Relaxed structures: GaP0.375Sb0.625/InP on In0.0625Ga0.9375As(110)

Each layer is strained to the substrate's lattice, and an alloy is one quasirandom cell.

Bulk GaP0.375Sb0.625, strained in its (110) plane (GaP0.375Sb0.625), relaxed in r2SCAN+rVV10:
{"group": "Pm", "cell": {"a": 8.444, "b": 8.03, "c": 11.356, "beta": 90.0}, "sites": [["Ga", "1a", 0.1239, 0, 0.7314], ["Ga", "1a", 0.1484, 0, 0.2331], ["Ga", "1a", 0.605, 0, 0.2399], ["Ga", "1a", 0.622, 0, 0.7481], ["Ga", "1b", 0.1244, 0.5, 0.2471], ["Ga", "1b", 0.1462, 0.5, 0.7421], ["Ga", "1b", 0.6083, 0.5, 0.7585], ["Ga", "1b", 0.6254, 0.5, 0.2561], ["Ga", "2c", 0.3775, 0.2489, 0.5221], ["Ga", "2c", 0.393, 0.2322, 0.9934], ["Ga", "2c", 0.8534, 0.2486, 0.9808], ["Ga", "2c", 0.8743, 0.2281, 0.5085], ["P", "1a", 0.3771, 0, 0.6349], ["P", "1a", 0.383, 0, 0.1172], ["P", "1a", 0.8704, 0, 0.6352], ["P", "1b", 0.3816, 0.5, 0.6338], ["P", "2c", 0.6179, 0.2451, 0.868], ["Sb", "1a", 0.8707, 0, 0.1218], ["Sb", "1b", 0.3814, 0.5, 0.1209], ["Sb", "1b", 0.8679, 0.5, 0.1198], ["Sb", "1b", 0.8732, 0.5, 0.6325], ["Sb", "2c", 0.1281, 0.2449, 0.8737], ["Sb", "2c", 0.1316, 0.2433, 0.3823], ["Sb", "2c", 0.6199, 0.2422, 0.3848]]}

Bulk InP, strained in its (110) plane (InP), relaxed in r2SCAN+rVV10:
{"group": "Imm2", "cell": {"a": 4.015, "b": 4.28, "c": 5.678}, "sites": [["In", "2b", 0, 0.5, 0.0063], ["P", "2a", 0, 0, 0.2437]]}

A superlattice of the two layers (32 Ga, 32 In, 44 P and 20 Sb atoms), relaxed in r2SCAN:
128
Lattice="8.0299 0 0 0 11.356 0 0 0 34.0058" pbc="T T T"
Ga 0.158 5.66 0.954
Ga 3.857 5.66 0.954
P 2.008 4.237 1.141
Sb 6.022 10.1 1.122
Ga 0.005 0.328 1.15
Ga 4.01 0.328 1.15
Sb 6.022 4.256 1.16
Sb 2.007 10.093 1.182
Sb 0.071 7.083 3.126
Sb 3.944 7.083 3.126
P 0.04 1.595 3.179
P 3.975 1.595 3.179
Ga 2.008 2.967 3.22
Ga 6.022 8.541 3.164
Ga 6.022 2.829 3.36
Ga 2.007 8.735 3.389
Ga 0.137 0.168 5.084
Ga 3.878 0.168 5.084
P 6.022 4.267 5.245
Ga 0.006 5.54 5.201
Ga 4.009 5.54 5.201
P 2.008 10.129 5.244
Sb 6.022 10.07 5.226
P 2.008 4.261 5.258
Ga 6.022 3.041 7.233
Ga 2.008 8.814 7.218
Sb 0.038 1.535 7.323
Sb 3.977 1.535 7.323
Sb 0.053 7.12 7.295
Sb 3.962 7.12 7.295
Ga 2.008 3.15 7.381
Ga 6.023 8.653 7.408
P 2.007 4.25 9.514
Sb 6.022 4.286 9.536
Ga 0.177 5.689 9.47
Ga 3.837 5.689 9.47
Ga 0.01 0.318 9.642
Ga 4.005 0.318 9.642
Sb 2.007 10.071 9.562
Sb 6.022 10.089 9.58
P 0.04 1.609 11.621
P 3.975 1.609 11.621
Ga 2.007 2.969 11.61
Sb 0.069 7.08 11.633
Sb 3.946 7.08 11.633
Ga 6.022 8.535 11.637
Ga 6.022 2.847 11.773
Ga 2.007 8.737 11.82
Ga 0.133 0.182 13.503
Ga 3.882 0.182 13.503
P 2.007 4.241 13.686
P 6.022 4.24 13.722
Ga 0.002 5.518 13.683
Ga 4.013 5.518 13.682
P 2.007 10.141 13.691
Sb 6.022 10.091 13.686
Sb 0.02 1.511 15.736
Sb 3.995 1.511 15.736
Sb 0.031 7.141 15.728
Sb 3.984 7.141 15.728
Ga 2.007 8.795 15.686
Ga 2.007 3.096 15.789
Ga 6.022 3.057 15.77
Ga 6.022 8.679 15.887
P 2.007 9.787 17.845
P 2.007 4.15 17.905
P 6.022 4.162 17.863
P 6.022 9.795 17.945
In 0.01 5.643 18.049
In 4.005 5.643 18.049
In 0.007 11.283 18.007
In 4.008 11.283 18.007
In 2.007 2.763 20.041
In 6.022 2.78 20.011
In 2.007 8.454 20.029
P 4.02 1.283 20.128
P 8.025 1.283 20.128
In 6.022 8.459 20.102
P -0.001 6.976 20.17
P 4.015 6.976 20.17
P 2.007 4.102 22.213
P 6.022 4.108 22.19
P 2.007 9.802 22.194
P 6.022 9.808 22.246
In 0.003 5.596 22.282
In 4.012 5.596 22.282
In 0.002 11.297 22.274
In 4.013 11.297 22.274
In 6.022 2.772 24.346
In 2.007 8.454 24.345
P 0.002 1.286 24.412
P 4.013 1.286 24.412
In 2.007 2.777 24.377
P 0.003 6.955 24.408
P 4.012 6.955 24.408
In 6.022 8.446 24.38
P 2.008 4.103 26.54
P 6.022 4.112 26.497
In 0.003 5.602 26.547
In 4.012 5.602 26.547
P 2.008 9.805 26.493
P 6.022 9.807 26.515
In 0.001 11.296 26.559
In 4.014 11.296 26.559
In 6.022 2.758 28.633
In 2.008 8.458 28.628
P 4.02 1.257 28.725
P 8.024 1.257 28.725
In 2.008 2.744 28.682
P 4.017 6.973 28.671
P 8.028 6.973 28.671
In 6.022 8.469 28.653
P 6.022 4.143 30.742
P 2.008 4.123 30.807
In 0.01 5.618 30.805
In 4.005 5.618 30.805
P 2.008 9.787 30.783
P 6.022 9.776 30.821
In 0.004 11.276 30.898
In 4.011 11.276 30.898
In 6.022 2.77 32.847
In 6.022 8.396 32.941
In 2.008 8.46 32.922
P 0.022 1.332 33.022
P 3.993 1.332 33.022
In 2.008 2.852 32.993
P 0.031 6.917 32.984
P 3.984 6.917 32.984
